Relaxed structures: amorphous As39Sb28S33

A learned potential made each cell by melting and quenching, and DFT then relaxed it at 0 K.

A cell of the glass, with its volume free (As38S33Sb28), relaxed in r2SCAN+rVV10:
99
Lattice="13.904 0 0 0 13.904 0 0 0 13.904" pbc="T T T"
Sb 5.504 5.669 0.009
As 7.046 8.857 0.021
Sb 0.973 13.301 0.017
As 12.723 4.958 0.193
As 5.207 12.209 0.245
Sb 7.823 11.399 0.559
Sb 1.301 4.151 0.902
S 13.683 11.104 0.911
As 3.594 10.417 0.962
S 13.581 0.819 1.525
S 4.184 4.673 1.917
S 11.842 7.769 1.961
Sb 11.779 13.117 2.114
As 2.766 12.357 2.249
Sb 6.49 2.318 2.279
As 10.381 1.606 2.413
Sb 8.654 4.259 2.365
As 12.179 5.629 2.547
S 1.494 8.156 2.525
As 5.04 13.207 2.514
As 8.282 0.358 2.771
As 4.866 9.352 2.757
S 10.104 10.604 2.813
S 7.11 6.19 3.047
Sb 9.719 8.242 3.157
Sb 13.875 10.024 3.173
As 6.264 11.291 3.448
Sb 0.715 6.123 3.652
As 5.136 5.505 3.81
As 1.967 11.478 4.372
S 13.779 2.88 4.556
As 5.48 3.157 4.628
As 3.464 9.567 4.813
Sb 0.384 0.431 4.911
Sb 2.296 3.374 4.905
S 2.776 0.955 4.957
As 8.657 13.692 5.138
S 9.185 3.415 5.343
S 10.522 8.376 5.493
Sb 9.537 10.817 5.468
Sb 10.65 1.412 5.804
S 6.892 9.228 5.764
As 5.379 10.927 5.754
S 11.705 11.971 5.945
Sb 13.617 7.465 6.03
As 6.761 0.604 6.398
As 7.206 3.058 6.374
As 11.585 5.792 6.542
Sb 5.578 7.304 6.67
S 0.014 0.573 7.36
S 1.652 6.535 7.366
S 7.798 6.509 7.401
Sb 1.803 4.085 7.748
As 0.928 10.355 7.715
S 3.362 12.703 7.841
As 13.039 4.263 7.889
S 4.676 4.86 8.136
S 9.021 11.108 8.081
As 9.841 2.161 8.3
Sb 11.311 11.849 8.445
As 12.65 9.516 8.578
As 11.053 7.009 8.698
S 4.818 8.545 8.667
Sb 7.108 4.723 8.933
Sb 1.128 12.835 8.884
Sb 7.346 13.491 8.887
As 12.051 2.529 9.314
S 9.511 0.449 9.719
S 6.06 1.574 9.849
As 12.983 5.865 9.833
Sb 4.574 11.867 9.824
S 9.701 5.46 9.882
S 2.583 1.533 9.974
Sb 4.149 6.527 9.968
Sb 1.806 9.197 10.016
As 8.515 8.554 10.602
S 6.423 6.268 10.891
As 13.327 9.938 10.929
As 11.328 4.325 10.962
As 10.01 10.519 11.154
S 2.677 11.177 11.245
Sb 4.396 0.504 11.324
Sb 0.756 2.194 11.501
As 6.505 9.673 11.618
As 12.299 7.9 11.832
As 7.939 11.725 11.774
S 13.44 0.132 11.868
Sb 7.526 3.113 12.124
As 1.758 5.678 12.618
S 5.18 3.464 12.802
As 9.025 7.705 12.921
S 3.542 7.007 13.109
As 10.813 9.373 13.221
S 7.822 1.014 13.403
Sb 10.275 1.382 13.615
S 2.121 2.103 13.563
As 13.865 7.137 13.632
S 8.758 4.497 13.789
S 10.771 12.872 13.785

A cell of the glass, with its volume free (As40S33Sb28), relaxed in r2SCAN+rVV10:
101
Lattice="14.0828 0 0 0 14.0828 0 0 0 14.0828" pbc="T T T"
Sb 6.391 10.809 0.306
Sb 10.163 0.752 0.429
As 9.813 7.552 0.384
Sb 6.111 0.396 0.609
S 0.239 0.695 0.619
As 2.429 11.812 0.585
S 8.264 5.936 0.721
As 4.21 5.731 0.866
Sb 12.205 6.29 0.889
S 1.38 3.86 1.15
S 10.357 3.052 1.333
As 1.845 9.57 1.531
As 5.372 7.699 1.617
Sb 3.179 2.187 1.737
As 1.948 5.918 1.823
Sb 10.09 11.173 1.827
S 7.841 12.147 1.829
As 1.178 13.348 2.118
S 9.519 8.713 2.285
As 13.326 11.865 2.496
As 4.747 4.091 2.795
As 7.074 3.139 2.934
As 3.641 8.783 3.004
Sb 8.353 5.48 3.168
As 5.163 10.637 3.292
As 12.607 1.259 3.507
As 0.773 10.322 3.659
As 6.051 6.746 3.872
Sb 12.93 8.432 3.967
S 4.809 0.14 4.176
Sb 13.53 4.444 4.224
As 10.172 13.401 4.234
As 1.971 5.374 4.261
As 12.621 13.124 4.536
As 10.439 1.719 4.579
S 0.102 2.216 4.912
Sb 6.811 9.242 4.888
As 3.584 3.633 5.006
S 6.933 3.088 5.143
S 11.436 10.042 5.06
Sb 4.217 12.154 5.4
Sb 6.932 0.374 5.539
As 2.152 7.399 5.707
As 13.884 7.639 6.341
S 6.468 11.954 6.343
Sb 4.934 5.279 6.478
As 13.121 5.322 6.695
S 5.306 8.599 6.77
S 9.125 7.453 7.049
As 0.636 11.551 7.069
Sb 11.138 2.08 7.171
Sb 12.219 10.298 7.412
As 10.296 12.314 7.405
As 1.116 4.285 7.627
S 3.671 13.812 7.632
S 8.764 1.763 7.683
As 2.691 6.205 7.761
Sb 5.442 1.367 7.889
S 1.805 9.78 7.917
S 11.856 13.912 7.903
Sb 4.248 10.462 8.204
Sb 1.321 1.053 8.292
Sb 8.16 9.42 8.499
Sb 7.585 5.168 8.7
Sb 10.905 7.069 8.692
As 0.395 12.825 9.227
S 6.459 14.058 9.645
As 6.567 7.532 9.721
S 13.457 2.024 9.779
As 4.21 8.188 9.753
S 10.134 9.089 9.908
As 0.083 4.141 9.953
Sb 8.623 1.043 10.075
S 9.633 5.474 10.097
Sb 10.115 12.566 10.111
As 3.058 1.634 10.266
As 2.452 12.054 10.263
S 6.697 3.766 10.542
S 7.923 11.364 10.648
S 0.876 7.163 10.66
S 13.281 10.239 10.805
As 3.542 5.146 10.911
As 1.886 3.396 11.533
Sb 12.788 7.865 11.513
As 1.271 10.3 11.643
As 2.632 13.906 11.907
As 5.581 4.805 12.23
As 6.493 7.179 12.17
As 4.458 8.642 12.177
S 11.256 1.577 12.441
Sb 14.061 13.897 12.355
Sb 2.436 6.827 12.625
Sb 8.528 9.86 12.561
S 12.194 5.044 12.871
Sb 10.068 3.714 13.032
S 5.628 12.733 13.046
S 8.005 1.232 13.33
S 0.483 11.589 13.405
S 10.445 11.129 13.473
S 4.484 2.045 13.718
S 13.29 8.239 13.9

A cell of the glass, with its volume free (As38S33Sb28), relaxed in r2SCAN+rVV10:
99
Lattice="14.0352 0 0 0 14.0352 0 0 0 14.0352" pbc="T T T"
S 6.595 11.946 0.032
Sb 2.313 6.793 0.116
S 9.958 11.801 0.169
As 6.143 4.973 0.299
S 1.17 9.078 0.414
As 4.669 9.003 0.532
S 12.378 2.655 0.729
Sb 1.311 3.226 0.777
S 0.284 5.49 0.751
S 8.275 0.743 0.934
Sb 12.093 11.437 1.266
S 10.519 5.886 1.542
Sb 6.092 1.486 1.75
Sb 8.255 12.471 1.821
Sb 10.41 3.478 2.101
S 6.971 3.78 2.107
As 4.478 10.679 2.322
S 11.837 9.203 2.36
S 8.229 9.36 2.441
S 0.707 13.839 2.511
As 3.15 6.924 2.738
Sb 5.888 6.922 2.737
As 2.88 3.557 3.067
Sb 12.169 6.3 3.324
S 11.467 12.543 3.313
Sb 2.393 9.377 3.479
As 13.683 1.264 3.832
S 6.487 0.586 4.008
Sb 6.255 9.484 3.972
S 11.87 3.978 4.065
As 1.798 5.461 4.192
Sb 10.254 9.697 4.18
Sb 13.817 12.027 4.382
As 2.006 1.744 4.475
S 6.445 5.788 4.856
Sb 4.224 13.601 4.907
S 10.501 7.302 4.954
S 3.518 8.681 5.6
S 13.357 14.023 5.722
S 12.313 10.547 6.042
S 5.685 11.818 5.985
As 5.901 2.835 6.187
As 9.315 3.841 6.256
Sb 3.527 5.391 6.333
Sb 7.566 7.449 6.321
S 2.106 12.205 6.339
As 2.503 2.814 6.649
As 8.019 1.762 6.811
Sb 13.446 8.509 6.802
As 13.241 4.116 6.856
Sb 3.778 10.659 7.132
As 4.35 1.18 7.202
As 11.229 2.8 7.49
As 8.253 5.383 7.92
As 0.51 2.297 7.989
S 5.741 8.056 8.014
As 9.574 12.992 8.02
S 2.007 6.061 8.129
S 9.497 9.241 8.096
Sb 11.115 7.405 8.193
As 6.07 4.234 8.287
As 5.909 13.356 8.642
S 0.468 9.595 8.751
Sb 11.236 11.035 8.827
As 13.2 5.323 9.034
As 7.756 2.598 9.149
As 7.799 11.925 9.42
As 2.333 13.871 9.416
S 13.006 13.267 9.649
As 11.203 3.962 9.673
Sb 2.979 7.74 9.735
As 9.88 0.571 9.868
As 0.72 3.681 10.087
As 4.149 12.297 10.069
Sb 6.851 7.723 10.205
As 6.265 1.089 10.351
S 11.573 7.786 10.611
As 0.798 12.295 10.575
As 12.745 2.504 10.98
Sb 13.639 9.008 10.999
S 6.038 9.851 11.224
S 10.579 11.125 11.238
Sb 4.191 4.023 11.286
S 1.137 7.029 11.254
As 8.057 13.619 11.265
As 4.706 6.648 11.465
As 2.547 1.113 11.579
Sb 8.309 4.567 11.622
Sb 11.467 13.38 11.619
As 4.434 13.628 12.241
As 6.307 3.096 12.6
As 0.88 13.619 12.692
S 9.738 3.02 12.877
Sb 11.913 4.227 12.913
Sb 2.854 10.042 12.86
S 7.935 6.146 13.545
Sb 7.085 9.613 13.529
S 3.434 4.028 13.75
As 2.816 12.533 13.826

A cell of the glass, with its volume free (As40S33Sb28), relaxed in r2SCAN+rVV10:
101
Lattice="13.9306 0 0 0 13.9306 0 0 0 13.9306" pbc="T T T"
As 6.03 0.208 0.111
As 8.018 1.689 0.149
S 6.718 8.502 0.114
As 11.773 7.112 0.482
As 9.823 10.112 0.89
Sb 0.753 7.263 1.016
As 0.761 3.116 1.201
S 5.709 3.599 1.258
As 3.677 6.546 1.436
S 3.259 12.654 1.445
Sb 4.305 1.532 1.719
As 12.442 2.132 1.676
Sb 6.368 6.876 1.986
As 10.227 8.033 2.217
S 6.727 11.637 2.212
As 9.093 4.134 2.318
As 11.372 11.428 2.359
As 8.596 1.673 2.603
Sb 4.74 10.164 2.589
As 11.551 4.199 2.733
S 1.433 8.956 2.808
S 0.897 4.57 2.932
As 3.164 4.867 3.22
Sb 13.619 0.371 3.36
As 11.968 9.261 3.478
S 6.611 1.652 3.634
S 6 8.43 3.828
As 9.683 12.248 3.981
As 8.187 5.421 4.299
Sb 0.427 7.419 4.468
S 1.374 1.631 4.74
Sb 3.113 13.13 4.729
As 8.756 10.061 4.767
S 4.581 11.129 4.839
As 11.12 3.681 5.086
As 10.387 6.074 5.137
As 2.945 6.549 5.051
As 11.891 0.86 5.345
Sb 7.033 13.64 5.498
As 10.908 9.335 5.705
As 7.692 3.701 6.04
S 5.429 3.765 5.981
As 13.288 4.311 5.978
Sb 11.458 12.048 5.978
S 0.198 8.869 6.432
S 1.477 12.187 6.397
As 13.846 1.912 6.462
S 2.389 5.094 6.708
S 7.347 7.218 6.725
Sb 2.4 9.922 6.809
As 7.616 11.024 6.769
Sb 4.584 0.503 6.897
As 8.815 0.797 7.201
As 10.25 6.188 7.615
Sb 4.612 5.288 7.801
As 7.943 5.346 7.93
As 12.315 4.804 8.207
Sb 9.595 12.2 8.17
S 4.727 12.343 8.275
Sb 7.34 8.959 8.527
S 11.699 2.698 8.802
Sb 10.17 9.139 9.048
S 12.607 13.393 8.968
Sb 7.109 1.293 9.215
Sb 0.725 6.728 9.171
Sb 2.499 12.681 9.238
S 4.246 3.451 9.434
As 1.987 10.077 9.515
Sb 13.789 1.515 9.583
As 13.435 10.011 9.619
S 0.884 4.356 9.857
S 8.484 3.103 10.21
S 3.076 6.726 10.192
S 6.644 6.401 10.724
S 7.685 13.383 10.804
As 2.933 4.553 10.927
S 5.334 9.794 11.111
Sb 13.238 12.195 11.149
S 10.231 6.334 11.158
As 13.427 8.122 11.228
Sb 9.998 0.202 11.447
As 9.513 8.445 11.595
S 10.886 11.835 11.753
As 3.43 12.735 11.834
Sb 12.455 3.963 11.915
Sb 6.979 4.227 11.939
S 13.065 1.556 12.002
As 4.748 0.941 12.062
Sb 5.152 7.524 12.323
Sb 1.6 8.939 12.708
As 4.486 10.8 12.966
As 11.432 9.184 13.101
Sb 9.263 5.601 13.329
S 3.138 1.88 13.368
S 10.553 3.497 13.414
S 0.379 4.631 13.458
S 0.363 10.901 13.596
As 4.564 4.915 13.729
Sb 6.971 11.6 13.704
Sb 1.58 13.173 13.782
S 9.551 0.025 13.867

A cell of the glass, with its volume free (As38S33Sb28), relaxed in r2SCAN+rVV10:
99
Lattice="13.9022 0 0 0 13.9022 0 0 0 13.9022" pbc="T T T"
As 13.482 10.479 0.466
Sb 2.605 1.57 0.639
S 11.667 3.84 0.641
Sb 7.108 7.718 0.67
S 10.899 0.413 0.87
As 8.554 5.489 0.896
As 0.628 8.321 1.324
S 3.894 12.137 1.256
S 9.299 11.502 1.411
S 7.006 0.156 1.58
Sb 9.839 2.442 1.636
As 1.299 5.304 1.618
S 0.495 1.069 1.791
Sb 6.56 3.892 1.813
As 10.396 9.585 1.861
S 5.041 5.833 2.056
As 11.814 6.706 2.353
Sb 4.696 10.106 2.368
S 3.91 2.464 2.545
Sb 12.975 4.283 2.725
Sb 0.889 12.717 2.861
As 8.467 8.462 2.965
As 9.501 6.18 3.091
Sb 3.19 4.646 3.405
Sb 5.497 13.575 3.487
S 2.538 10.014 3.615
S 6.31 11.275 3.894
S 10.607 2.358 3.999
As 11.553 10.237 3.977
As 12.811 8.001 4.203
Sb 12.288 13.202 4.286
S 7.325 4.271 4.774
S 2.185 13.598 4.773
S 7.236 0.701 4.995
Sb 2.467 8.082 5.281
S 1.758 3.151 5.365
Sb 9.673 4.073 5.56
Sb 6.364 7.212 5.557
Sb 0.168 5.037 5.671
Sb 0.406 1.073 5.787
Sb 5.819 2.525 5.767
As 10.05 9.832 5.911
S 11.881 7.109 6.12
As 4.709 9.26 6.255
S 4.647 5.663 6.447
As 9.031 12.064 6.371
S 0.805 9.503 6.467
As 13.086 12.431 6.767
S 12.557 3.671 7.028
As 6.936 10.856 6.979
S 9.157 2.439 7.404
S 1.382 6.136 7.492
As 3.23 11.604 7.505
As 11.344 0.182 7.551
As 11.779 10.454 7.556
As 5.491 12.783 7.622
S 7.612 7.094 7.699
Sb 13.504 7.939 7.9
As 7.195 3.393 7.966
As 2.013 13.68 8.289
S 3.707 1.259 8.573
As 10.176 12.151 8.581
Sb 5.605 6.018 8.723
As 4.799 8.813 8.681
Sb 0.336 2.964 8.8
As 6.929 10.102 9.354
As 12.539 0.988 9.561
As 3.273 10.43 9.653
As 6.573 2.229 10.019
Sb 11.132 4.422 9.989
As 5.585 12.108 10.023
Sb 7.877 13.775 9.954
S 3.21 4.259 10.398
S 13.513 4.604 10.467
As 13.284 12.207 10.466
As 1.733 13.066 10.716
Sb 3.824 1.948 10.948
As 10.747 1.922 10.93
Sb 9.13 7.38 11.024
As 0.317 9.907 11.01
S 1.306 1.291 11.327
S 7.067 6.029 11.386
Sb 7.868 3.667 11.993
S 10.672 5.779 11.997
As 1.828 7.335 12.001
S 8.194 13.875 12.436
S 12.384 12.743 12.469
As 12.398 9.16 12.557
Sb 3.41 5.273 12.687
Sb 8.909 11.317 12.845
As 1.614 10.823 12.938
Sb 12.459 1.357 13.057
S 9.079 8.539 13.216
S 6.495 10.88 13.169
As 13.58 7.04 13.287
S 5.927 3.143 13.359
Sb 5.733 13.217 13.549
As 1.405 3.776 13.63
As 2.687 8.733 13.845

A cell of the glass, with its volume free (As40S33Sb28), relaxed in r2SCAN+rVV10:
101
Lattice="14.0077 0 0 0 14.0077 0 0 0 14.0077" pbc="T T T"
Sb 5.79 3.743 0.034
S 1.642 13.137 0.057
As 7.955 8.35 0.388
Sb 8.897 1.423 0.547
S 3.625 3.033 0.697
S 2.413 10.038 0.66
Sb 11.812 7.129 0.842
Sb 5.407 9.184 0.793
S 12.501 13.817 1.127
S 11.378 9.517 1.228
S 3.268 6.296 1.467
S 4.405 12.906 1.645
Sb 1.622 8.085 1.923
S 8.7 12.144 1.95
Sb 13.642 11.798 2.174
S 0.624 3.824 2.382
As 9.424 4.239 2.361
Sb 9.127 9.685 2.406
As 6.913 4.245 2.6
As 9.865 6.628 2.634
Sb 2.761 0.327 2.931
As 6.155 0.634 3.311
Sb 6.356 6.84 3.486
Sb 13.545 2.021 3.689
S 11.758 11.843 3.748
S 1.271 12.601 3.846
As 3.212 9.139 3.937
S 6.29 10.739 3.875
S 9.923 0.89 4.088
Sb 2.206 4.093 4.235
Sb 7.926 12.704 4.264
S 13.145 6.905 4.41
As 6.693 2.778 4.577
S 4.476 0.136 4.748
As 3.903 6.948 4.814
As 10.991 6.497 4.869
S 1.522 1.89 5.2
As 9.113 2.711 5.223
S 12.324 3.499 5.15
S 7.777 6.29 5.42
As 1.175 9.57 5.438
As 10.047 8.673 5.695
Sb 11.642 0.107 5.785
Sb 12.115 10.406 5.846
Sb 0.127 5.194 6.022
Sb 5.236 10.589 6.045
Sb 6 5.263 6.817
As 4.929 7.878 6.837
S 10.577 12.137 6.802
S 0.484 13.086 7.016
S 8.479 1.631 7.095
As 1.007 7.805 7.109
S 7.336 10.685 7.323
Sb 1.598 10.909 7.803
As 5.221 2.262 7.86
S 2.961 4.741 7.936
Sb 9.919 7.35 8.017
As 10.476 1.234 8.058
As 11.341 3.567 8.229
S 5.499 0.108 8.326
As 13.755 2.935 8.387
As 3.028 8.18 8.427
As 2.863 2.533 8.485
As 13.028 10.274 8.663
S 7.423 4.987 8.802
S 12.186 6.757 8.812
Sb 13.566 0.063 9.003
Sb 6.154 10.805 9.484
As 9.651 9.487 9.584
As 6.203 3.391 9.913
Sb 1.829 5.957 9.887
As 11.965 12.046 10.013
As 13.134 8.316 10.16
S 7.819 1.853 10.279
S 7.756 12.532 10.302
As 6.26 0.201 10.505
As 10.377 3.825 10.507
S 1.493 13.815 10.451
As 0.408 3.587 10.622
As 7.495 8.784 10.623
As 2.767 2.704 10.957
As 3.71 4.979 11.492
As 11.174 9.007 11.499
As 11.557 1.993 11.673
As 12.006 5.269 11.72
As 13.127 11.853 12.133
As 9.808 0.371 12.3
Sb 2.514 9.242 12.347
S 4.576 11.789 12.252
Sb 0.124 0.305 12.551
As 10.309 6.904 12.568
S 4.753 8.207 12.61
Sb 8.31 10.327 12.628
S 1.016 7.292 12.745
Sb 3.875 13.902 13.462
As 11.805 3.579 13.606
S 6.575 1.444 13.723
Sb 2.063 5.039 13.651
Sb 11.015 12.409 13.666
As 6.235 11.554 13.786
As 9.37 3.97 13.882
